Relaxed structures: Fm-3m HfC(100) on P213 RuSi(100)

2 cells of HfC(100) on 1 of RuSi(100), with [010] along [010]; the film is strained by +1.5% and +1.5% in the plane and −0.3% along its normal. The learned potential PET-MAD placed the film on the substrate, for up to three pairs of terminations. DFT then relaxed up to 6 Å on each side of the interface, with the rest of the substrate held and the rest of the film rigid, and the same atoms of each slab alone.

The interface (10 C, 10 Hf, 20 Ru and 20 Si atoms), relaxed in r2SCAN+rVV10:
60
Lattice="4.7012 0 0 0 4.7012 0 0 0 46.08" pbc="T T F"
Ru 0.489 2.013 6.523
Si 2.884 2.802 6.554
Si 0.423 4.338 7.251
Ru 2.851 0.481 7.405
Si 4.277 1.938 8.745
Ru 1.84 2.915 8.738
Si 1.954 0.434 9.618
Ru 4.151 4.15 9.757
Ru 0.548 1.787 10.977
Si 2.766 2.766 11.129
Si 0.413 4.288 11.949
Ru 2.915 0.565 12.101
Ru 1.786 2.915 13.322
Si 4.288 1.938 13.474
Si 1.938 0.413 14.3
Ru 4.136 4.136 14.452
Ru 0.565 1.786 15.673
Si 2.763 2.763 15.825
Si 0.413 4.288 16.65
Ru 2.915 0.565 16.802
Ru 1.786 2.915 18.023
Si 4.288 1.938 18.175
Si 1.938 0.413 19.001
Ru 4.136 4.136 19.153
Ru 0.565 1.786 20.374
Si 2.763 2.763 20.526
Si 0.413 4.288 21.352
Ru 2.915 0.565 21.503
Ru 1.786 2.915 22.724
Si 4.288 1.938 22.877
Si 1.934 0.411 23.709
Ru 4.137 4.133 23.844
Ru 0.561 1.78 25.059
Si 2.767 2.774 25.212
Si 0.429 4.267 26.052
Ru 2.892 0.562 26.165
Ru 1.829 2.873 27.374
Si 4.371 1.785 27.577
Ru 4.149 4.066 28.439
Si 1.825 0.641 28.474
C 1.817 1.218 30.4
Hf 4.164 1.256 30.489
Hf 1.812 3.532 30.468
C 4.167 3.587 30.476
Hf 1.817 1.191 32.724
C 4.166 1.215 32.715
C 1.817 3.554 32.711
Hf 4.167 3.569 32.713
C 1.818 1.208 35.016
Hf 4.168 1.206 35.017
Hf 1.817 3.556 35.017
C 4.168 3.558 35.016
Hf 1.819 1.207 37.287
C 4.167 1.205 37.336
C 1.816 3.556 37.336
Hf 4.169 3.557 37.287
Hf 4.167 1.205 39.531
Hf 1.817 3.556 39.531
C 1.817 1.205 39.605
C 4.168 3.555 39.605

The strained slab of Fm-3m HfC(100) alone (10 C and 10 Hf atoms), relaxed in r2SCAN+rVV10:
20
Lattice="4.7012 0 0 0 4.7012 0 0 0 22.4" pbc="T T F"
C 1.859 1.203 6.609
C 4.21 3.554 6.609
Hf 4.21 1.203 6.68
Hf 1.859 3.554 6.68
Hf 1.859 1.203 8.916
C 4.21 1.203 8.882
C 1.859 3.554 8.882
Hf 4.21 3.554 8.916
C 1.86 1.204 11.2
Hf 4.21 1.203 11.201
Hf 1.859 3.553 11.201
C 4.21 3.555 11.2
Hf 1.86 1.204 13.471
C 4.208 1.202 13.52
C 1.858 3.553 13.52
Hf 4.211 3.554 13.471
Hf 4.209 1.202 15.715
Hf 1.859 3.553 15.715
C 1.859 1.202 15.789
C 4.21 3.552 15.789
